Relaxed crystal structures

ZrTaP (Pnma), relaxed in r2SCAN:
{"group": "Pnma", "cell": {"a": 6.886, "b": 3.562, "c": 8.295}, "sites": [["Zr", "4c", 0.0324, 0.25, 0.1687], ["Ta", "4c", 0.1396, 0.25, 0.5597], ["P", "4c", 0.2634, 0.25, 0.8568]]}
